Relaxed point defects in RuB (P-6m2)

Each is one defect in a periodic cell, named by the atoms that it adds and removes. Nearby atoms may have rearranged, and its site needn't be the most stable one. Unless it was free, the lattice is the bulk crystal's, which may come from another functional.

One Ru vacancy (B32Ru31), relaxed in r2SCAN:
63
Lattice="-1.4285 7.4226 -5.689 -7.1424 -2.4742 -5.689 -7.1424 -2.4742 5.689" pbc="T T T"
B -9.895 4.183 -10.002
Ru -9.997 2.482 -8.538
Ru -7.15 2.484 -8.541
Ru -5.726 4.95 -8.541
B -8.564 1.645 -7.121
B -10.009 4.116 -7.105
B -7.14 4.122 -7.109
Ru -8.552 -0.019 -5.689
Ru -5.725 -0.011 -5.689
Ru -12.883 2.472 -5.689
Ru -9.996 2.474 -5.689
Ru -7.146 2.472 -5.689
Ru -4.287 2.475 -5.689
Ru -5.714 4.952 -5.689
Ru -2.853 4.964 -5.689
B -7.141 -0.944 -4.312
B -12.856 -0.82 -4.267
B -9.976 -0.838 -4.286
B -11.432 1.647 -4.267
B -8.564 1.645 -4.257
B -14.398 1.715 -4.32
B -5.728 1.65 -4.26
B -10.009 4.116 -4.273
B -7.14 4.122 -4.269
B -4.293 4.135 -4.26
Ru -7.143 -2.474 -2.857
Ru -9.989 -2.479 -2.848
Ru -11.429 0.001 -2.848
Ru -8.561 -0.006 -2.848
Ru -5.72 -0.006 -2.849
Ru -9.997 2.482 -2.84
Ru -7.15 2.484 -2.837
Ru -4.286 2.475 -2.841
Ru -5.726 4.95 -2.837
B -11.442 -3.304 -1.404
B -12.87 -0.824 -1.429
B -10 -0.824 -1.431
B -7.141 -0.813 -1.416
B -4.278 -0.828 -1.432
B -2.833 1.636 -1.403
B -11.436 1.661 -1.429
B -8.573 1.665 -1.404
B -5.714 1.654 -1.422
B -4.29 4.121 -1.422
B -9.895 4.183 -1.377
B -7.255 4.189 -1.369
Ru -10.005 -2.475 0
Ru -7.146 -2.472 0
Ru -8.573 0.006 0
Ru -5.712 -0.003 0
Ru -2.831 -0.007 0
Ru -7.154 2.498 0
Ru -4.281 2.472 0
B -11.442 -3.304 1.404
B -10 -0.824 1.431
B -7.141 -0.813 1.416
B -4.278 -0.828 1.432
B -8.573 1.665 1.404
Ru -9.989 -2.479 2.848
Ru -8.561 -0.006 2.848
Ru -5.72 -0.006 2.849
Ru -7.143 -2.474 2.857
B -7.141 -0.944 4.312
